Relaxed structures: amorphous Hf56Zr39Al5 oxide

A learned potential made each cell by melting and quenching, and DFT then relaxed it at 0 K.

A cell of the glass, with its volume free (Al2Hf19O67Zr13), relaxed in r2SCAN+rVV10:
101
Lattice="10.7839 0 0 0 10.7839 0 0 0 10.7839" pbc="T T T"
Zr 3.216 0.971 0.002
O 3.234 7.717 0.146
Al 1.092 3.723 0.306
O 5.629 6.659 0.366
O 9.711 9.126 0.592
Hf 6.106 2.705 0.849
O 10.166 0.785 0.949
O 0.052 6.686 0.877
O 6.508 0.663 1.015
Zr 5.249 8.562 1.07
Hf 8.211 10.464 1.25
O 3.529 5.437 1.523
Hf 1.948 6.721 1.463
O 4.257 2.143 1.572
O 2.361 0.427 1.835
Zr 9.021 7.4 1.825
Hf 0.748 9.988 1.767
O 8.142 2.753 2.037
O 0.747 3.343 1.994
O 7.403 8.688 1.987
O 6.081 4.177 2.254
Hf 9.936 2.009 2.531
O 1.946 8.487 2.518
O 4.748 10.046 2.631
O 4.865 7.463 2.846
O 8.892 5.795 2.926
O 8.585 0.333 3.067
Zr 4.794 5.423 3.127
O 10.267 8.556 3.094
Hf 3.854 1.089 3.228
O 1.377 6.02 3.343
O 0.206 0.421 3.517
Zr 7.837 4.255 3.488
Zr 1.408 4.025 3.887
O 2.142 2.083 3.98
O 9.964 3.278 4.128
O 3.51 4.295 4.205
O 6.449 5.616 4.336
Hf 4.636 8.876 4.29
Zr 1.207 7.775 4.501
Hf 9.462 9.955 4.528
O 3.254 10.442 4.786
O 4.718 1.905 4.865
O 3.126 7.77 5.042
Hf 1.418 0.636 5.214
O 5.819 10.114 5.322
O 7.792 3.809 5.447
O 0.535 9.552 5.417
O 8.803 8.241 5.475
O 0.871 4.26 5.793
O 8.368 0.016 5.871
O 5.749 7.619 5.922
Hf 3.918 3.513 6.189
O 0.739 6.905 6.248
Zr 9.666 3.47 6.273
Zr 7.153 5.755 6.336
O 0.186 1.649 6.376
O 3.103 5.496 6.386
Hf 4.554 0.427 6.513
O 2.756 1.55 6.523
O 9.214 5.583 6.495
Zr 7.308 9.305 6.628
O 5.497 4.591 6.846
Hf 4.016 7.161 6.952
O 5.116 2.184 7.345
Hf 9.863 7.552 7.266
O 3.651 9.161 7.397
Hf 1.381 5.297 7.576
O 7.66 7.414 7.666
O 8.27 2.702 7.76
O 6.052 10.48 7.817
O 2.691 3.698 7.953
Hf 1.537 2.004 8.134
O 0.031 3.588 8.145
O 9.012 9.302 8.052
O 0.666 8.813 8.375
Hf 6.25 3.404 8.518
O 7.296 5.133 8.494
O 2.592 6.821 8.537
O 10.55 6.267 8.709
O 5.076 6.741 8.656
O 2.694 0.398 8.827
O 10.672 1.061 8.962
Zr 2.538 8.962 9.139
Zr 9.285 2.479 9.427
Hf 6.935 6.844 9.533
Zr 10.188 10.007 9.516
Hf 6.225 0.011 9.742
O 8.306 0.361 9.943
O 5.101 1.685 9.927
O 5.131 4.183 10.095
O 7.445 2.921 10.166
Hf 3.924 5.8 10.159
O 1.862 2.409 10.256
Al 10.097 5.777 10.312
O 6.71 8.875 10.287
O 1.866 5.209 10.531
O 4.378 9.972 10.505
O 10.161 4.018 10.61
O 1.376 9.887 10.638
O 8.516 6.47 10.757

A cell of the glass, with its volume free (Al2Hf19O67Zr13), relaxed in r2SCAN+rVV10:
101
Lattice="10.7793 0 0 0 10.7793 0 0 0 10.7793" pbc="T T T"
Hf 2.102 4.406 0.04
Hf 10.757 7.201 0.242
O 8.702 7.753 0.191
O 5.839 5.697 0.327
O 0.626 9.178 0.31
Zr 4.156 7.093 0.443
O 3.408 2.961 0.492
O 9.165 2.685 0.737
O 8.416 5.098 0.673
O 3.212 8.894 0.654
Hf 0.396 0.357 0.899
O 4.385 0.563 0.947
Hf 7.719 1.234 0.863
O 0.303 4.85 0.916
Zr 7.126 8.917 1.012
O 6.289 2.576 1.333
O 3.363 5.546 1.679
Zr 6.749 4.543 1.786
O 9.392 0.208 1.852
O 0.548 2.13 1.94
O 5.3 8.179 1.912
Hf 4.433 2.255 2.191
O 10.777 7.196 2.157
O 6.901 10.657 2.184
Zr 10.127 3.716 2.266
O 1.912 0.106 2.467
Hf 3.717 9.783 2.464
O 7.929 8.451 2.813
O 8.304 3.792 3.139
O 2.774 3.006 3.175
O 5.201 3.925 3.151
O 6.957 5.958 3.161
O 2.559 8.401 3.478
O 4.507 0.811 3.572
Zr 8.605 10.321 3.618
Hf 3.525 4.983 3.658
Zr 1.426 1.617 3.834
Zr 0.665 7.51 3.922
Zr 6.325 7.755 3.94
O 0.086 3.273 4.158
O 4.891 9.3 4.236
O 1.763 5.801 4.256
O 4.58 6.597 4.294
O 10.143 9.039 4.377
O 7.569 1.171 4.504
O 10.234 0.72 4.619
O 10.061 5.768 4.618
Hf 8.202 5.154 4.675
Hf 5.73 0.351 5.115
O 7.226 9.528 5.121
O 1.947 0.441 5.448
O 7.591 6.898 5.355
Zr 3.524 8.037 5.45
O 2.723 3.934 5.617
Hf 0.767 4.545 5.644
O 1.515 8.334 5.823
Zr 9.136 1.983 5.936
Hf 0.298 9.944 6.026
O 8.307 3.826 6.142
O 4.495 1.462 6.29
O 4.019 9.715 6.641
O 0.339 2.773 6.652
O 3.301 6.474 6.718
Hf 7.757 8.322 6.732
O 5.655 4.126 6.796
O 5.68 7.844 6.767
Al 3.049 0.431 6.906
O 7.407 1.381 7.024
O 9.789 8.535 6.98
O 9.893 0.445 7.192
Zr 3.889 3.46 7.222
O 0.458 5.87 7.19
O 1.517 10.407 7.833
O 2.659 1.861 8.05
Hf 6.892 3.111 8
Al 10.107 7.06 8.016
O 7.053 9.741 8.02
O 8.252 6.998 8.174
Hf 2.192 6.41 8.272
Zr 5.182 8.914 8.331
Hf 0.568 1.632 8.434
O 9.287 2.573 8.402
Zr 8.369 0.434 8.733
O 5.048 2.634 8.842
O 2.914 4.612 8.855
O 0.756 7.892 8.889
O 7.711 4.554 9.075
O 3.517 7.829 9.1
O 3.986 10.414 9.075
O 10.021 5.925 9.518
Hf 2.096 9.396 9.628
O 7.271 1.803 9.713
O 0.737 3.258 9.703
O 10.153 0.601 9.86
Hf 3.839 1.43 9.949
Hf 9.534 3.946 9.93
Hf 7.558 6.356 9.993
O 6.041 7.966 10.085
O 1.89 0.662 10.256
O 2.037 6.423 10.514
O 7.722 10.313 10.506

A cell of the glass, with its volume free (Al2Hf19O67Zr13), relaxed in r2SCAN+rVV10:
101
Lattice="10.6576 0 0 0 10.6576 0 0 0 10.6576" pbc="T T T"
Zr 4.864 9.62 0.132
O 6.009 0.708 0.158
O 5.411 5.887 0.22
O 7.891 6.187 0.19
O 3.285 4.655 0.375
Hf 3.482 6.739 0.444
Hf 7.66 1.78 0.561
Zr 0.356 7.792 0.607
O 10.251 3.158 0.997
Hf 1.409 4.295 1.01
O 1.986 2.35 1.219
O 10.587 5.797 1.212
O 3.509 0.063 1.266
Zr 5.116 4.206 1.448
O 0.669 0.202 1.454
Hf 8.868 4.674 1.507
Hf 6.715 7.162 1.568
O 4.749 8.022 1.604
O 2.199 8.177 1.566
O 7.156 3.349 1.882
O 8.763 1.216 2.161
O 10.421 8.463 2.379
O 2.931 5.86 2.526
Zr 0.15 1.895 2.584
O 7.432 8.755 2.649
O 5.69 5.703 2.722
O 8.203 6.217 2.77
O 3.995 3.28 2.86
Hf 1.479 9.66 2.939
O 6.129 0.868 2.982
Zr 3.925 1.206 3.029
O 1.195 3.725 3.107
O 9.211 3.636 3.372
Zr 3.756 7.585 3.504
O 4.064 9.75 3.606
O 1.947 0.905 3.704
Hf 7.716 2.104 3.753
Zr 9.157 8.653 3.962
Hf 6.146 9.652 3.984
Hf 2.794 4.51 4.114
O 6.591 3.736 4.339
O 5.586 7.652 4.289
Zr 6.945 5.84 4.428
O 2.047 8.259 4.376
O 0.044 10.018 4.377
O 10.104 1.818 4.668
O 8.016 10.252 4.684
O 4.532 1.607 4.849
O 3.436 6.259 5.111
O 1.105 5.119 5.217
Hf 10.238 3.778 5.3
O 10.363 7.55 5.254
O 7.836 7.606 5.261
O 8.766 5.187 5.478
O 7.242 1.796 5.753
O 3.775 3.886 5.81
Hf 1.541 6.991 5.911
Hf 0.679 0.527 5.953
O 5.673 10.019 5.959
Al 4.309 0.467 6.125
Hf 5.773 3.236 6.131
O 6.019 5.34 6.189
O 1.398 2.429 6.392
Hf 9.061 6.789 6.641
O 2.733 10.563 6.581
Zr 7.587 0.026 6.759
O 9.588 0.593 7.14
O 4.45 1.889 7.219
O 9.783 3.522 7.244
Zr 4.439 6.114 7.199
O 3.04 7.737 7.167
O 0.698 9.496 7.351
Hf 2.812 3.238 7.571
O 2.415 5.267 7.601
O 0.239 6.651 7.603
O 8.46 8.792 7.72
O 6.733 3.12 8.002
O 6.425 0.337 8.282
O 4.68 4.446 8.299
O 8.256 5.923 8.314
Hf 2.575 9.307 8.255
O 5.924 6.81 8.443
Al 1.128 5.65 8.716
Hf 10.112 10.122 8.883
Zr 9.859 2.794 9.024
O 0.636 1.235 9.123
Zr 5.235 1.779 9.101
Hf 6.622 4.789 9.16
Hf 7.71 7.672 9.265
O 3.787 10.654 9.287
O 3.158 2.374 9.38
O 0.762 4.123 9.505
O 3.8 8.185 9.721
O 8.858 0.995 9.787
O 1.254 9.481 9.867
O 1.658 6.574 10.111
O 9.499 8.487 10.076
O 8.317 3.664 10.185
O 5.835 3.226 10.446
Zr 2.098 0.891 10.546
O 6.639 8.598 10.651

A cell of the glass, with its volume free (Al2Hf18O65Zr13), relaxed in r2SCAN+rVV10:
98
Lattice="10.6284 0 0 0 10.6284 0 0 0 10.6284" pbc="T T T"
O 5.591 2.323 0.073
O 9.176 1.756 0.326
O 3.273 3.731 0.296
O 7.148 0.004 0.399
O 9.464 9.484 0.631
O 6.253 5.732 0.909
Zr 3.83 1.709 0.963
Hf 9.852 4.94 1.006
O 0.584 3.313 1.104
O 8.724 6.645 1.051
Hf 7.335 2.004 1.196
O 5.858 8.674 1.163
O 2.711 6.332 1.255
Hf 0.698 9.882 1.278
Hf 4.733 6.992 1.421
Hf 7.877 8.55 1.423
O 8.305 3.853 1.717
Hf 2.184 4.395 1.844
O 2.383 0.135 2.247
O 5.913 3.284 2.31
O 0.55 8.278 2.353
O 0.386 5.473 2.61
O 3.594 8.182 2.612
O 4.887 0.858 2.733
O 2.8 2.664 2.651
O 10.57 0.705 2.767
Zr 6.998 5.082 2.777
O 7.106 7.265 3.015
O 7.563 1.495 3.172
O 4.944 5.759 3.159
O 8.333 9.564 3.173
Hf 1.878 7.263 3.318
Hf 3.896 9.853 3.617
Zr 1.59 1.433 3.786
O 2.452 5.264 3.85
Hf 5.747 2.237 4
Zr 9.109 0.598 4.181
O 8.691 5.234 4.219
Hf 7.235 8.537 4.5
O 6.443 4.17 4.611
Zr 0.041 5.048 4.645
O 0.698 3.088 4.7
O 2.395 8.724 4.694
O 5.461 9.261 4.657
O 3.083 0.624 4.91
Zr 4.294 5.088 4.945
O 4.127 3.074 5.118
O 0.646 6.879 5.119
O 0.235 0.611 5.446
O 8.745 2.086 5.556
O 5.923 1.24 5.885
O 7.773 7.246 5.876
O 8.543 9.871 5.874
Hf 7.611 5.095 6.06
O 3.35 6.491 6.209
O 5.67 5.736 6.406
O 9.6 4.455 6.523
Zr 1.88 7.91 6.549
Hf 3.925 1.439 6.592
Zr 0.155 2.554 6.718
Al 10.25 10.247 6.924
Hf 7.576 1.433 7.088
O 7.053 3.46 7.195
O 1.32 4.351 7.191
O 2.032 1.84 7.352
O 1.282 9.755 7.354
Hf 7.885 8.37 7.623
O 9.611 1.09 7.764
O 4.096 0.024 7.936
Hf 4.589 6.633 7.922
O 4.322 2.936 8.024
O 5.878 8.17 7.989
O 8.482 6.398 8.059
O 0.781 6.962 8.106
O 3.08 8.139 8.202
O 9.557 9.23 8.254
O 7.157 10.288 8.287
Zr 10.343 5.285 8.354
Zr 2.462 3.517 8.819
O 3.167 5.459 8.88
O 0.288 3.15 8.968
Hf 6.01 3.34 8.968
O 5.946 5.323 8.981
Hf 2.385 10.415 9.045
O 7.478 1.959 9.076
Zr 8.813 0.093 9.693
O 8.856 4.673 9.834
Zr 2.171 7.021 9.832
Hf 5.633 9.421 9.785
O 7.544 8.234 9.882
O 0.406 0.388 10.032
O 2.373 1.69 10.019
Zr 7.515 6.176 9.951
O 4.448 7.49 10.082
O 0.682 5.597 10.274
Al 0.236 2.131 10.433
O 1.827 8.955 10.446
O 4.094 10.509 10.495

A cell of the glass, with its volume free (Al2Hf19O67Zr13), relaxed in r2SCAN+rVV10:
101
Lattice="10.7184 0 0 0 10.7184 0 0 0 10.7184" pbc="T T T"
Al 6.63 4.666 0.116
O 6.604 8.123 0.309
O 0.228 5.428 0.411
O 2.468 7.093 0.408
Zr 2.325 9.288 0.373
O 8.16 5.481 0.513
Hf 2.918 1.848 0.621
O 7.304 2.895 0.669
Zr 3.809 5.385 0.979
O 0.533 8.739 1.123
Hf 8.319 7.628 1.244
Zr 5.59 9.58 1.245
O 10.119 1.882 1.428
Zr 9.622 3.775 1.403
O 5.566 4.346 1.599
Hf 10.294 10.573 1.64
O 2.929 3.587 1.673
O 8.475 9.611 1.695
O 1.809 0.37 1.756
Hf 0.848 6.707 1.865
O 4.434 1.128 2.014
O 3.609 9.249 2.129
O 4.763 6.767 2.243
Zr 6.152 2.281 2.27
O 9.795 7.117 2.667
O 0.195 4.705 2.839
O 2.531 5.889 2.76
O 7.395 6.485 2.784
O 8.388 3.896 3.092
O 6.153 9.49 3.095
O 7.572 1.264 3.235
O 1.488 8.1 3.447
Hf 5.862 5.49 3.512
Hf 3.074 0.231 3.554
Zr 2.032 4.033 3.647
Hf 3.501 7.631 3.607
O 10.072 10.11 3.62
O 5.781 3.353 3.878
O 2.371 2.055 3.998
Zr 8.894 5.762 4.139
Zr 7.865 9.931 4.079
O 10.331 1.926 4.74
O 8.638 8.16 4.701
Hf 10.621 8.448 4.672
O 4.693 0.957 4.81
Hf 8.449 2.461 4.759
O 3.794 4.497 4.841
O 4.949 6.805 4.788
O 3.8 9.305 4.772
O 7.093 5.474 5.155
O 10.553 6.412 5.235
O 1.792 10.556 5.238
O 1.201 3.881 5.416
O 9.209 4.194 5.618
O 8.353 0.576 5.661
Hf 4.794 2.847 5.653
O 2.634 7.225 5.657
Al 4.949 10.216 5.728
O 6.538 9.647 5.804
Zr 1.118 1.748 5.941
O 6.877 2.893 6.153
Hf 4.151 5.987 6.485
Hf 2.444 8.99 6.521
O 0.456 8.774 6.614
Zr 0.113 5.016 6.686
O 3.114 2.219 6.802
Hf 7.125 4.712 7.082
O 4.879 4.177 7.217
O 3.942 10.17 7.221
O 2.393 5.182 7.436
Hf 7.556 10.525 7.364
O 6.055 6.43 7.513
O 0.381 0.555 7.686
O 0.62 3.109 7.725
O 8.899 5.301 7.785
O 8.799 9.154 7.907
O 5.963 1.163 7.954
O 3.756 7.384 8.048
O 0.361 6.314 8.382
Zr 2.816 3.371 8.451
O 6.167 9.4 8.497
Hf 10.576 9.492 8.544
O 8.51 1.282 8.704
O 1.69 8.653 9.02
Hf 4.634 0.037 9.063
O 6.854 4.015 9.117
Hf 2.182 6.583 9.076
Zr 5.616 7.588 9.156
Hf 10.506 1.911 9.252
Hf 6.899 2.061 9.538
Zr 9.545 5.724 9.645
O 4.281 2.28 9.771
O 2.989 4.896 9.88
O 2.848 0.213 10.045
O 1.595 2.535 9.997
O 9.59 3.556 9.992
O 10.56 0.017 10.207
O 9.327 7.639 10.222
O 5.389 5.889 10.336
O 4.327 8.965 10.253
O 6.06 0.457 10.684
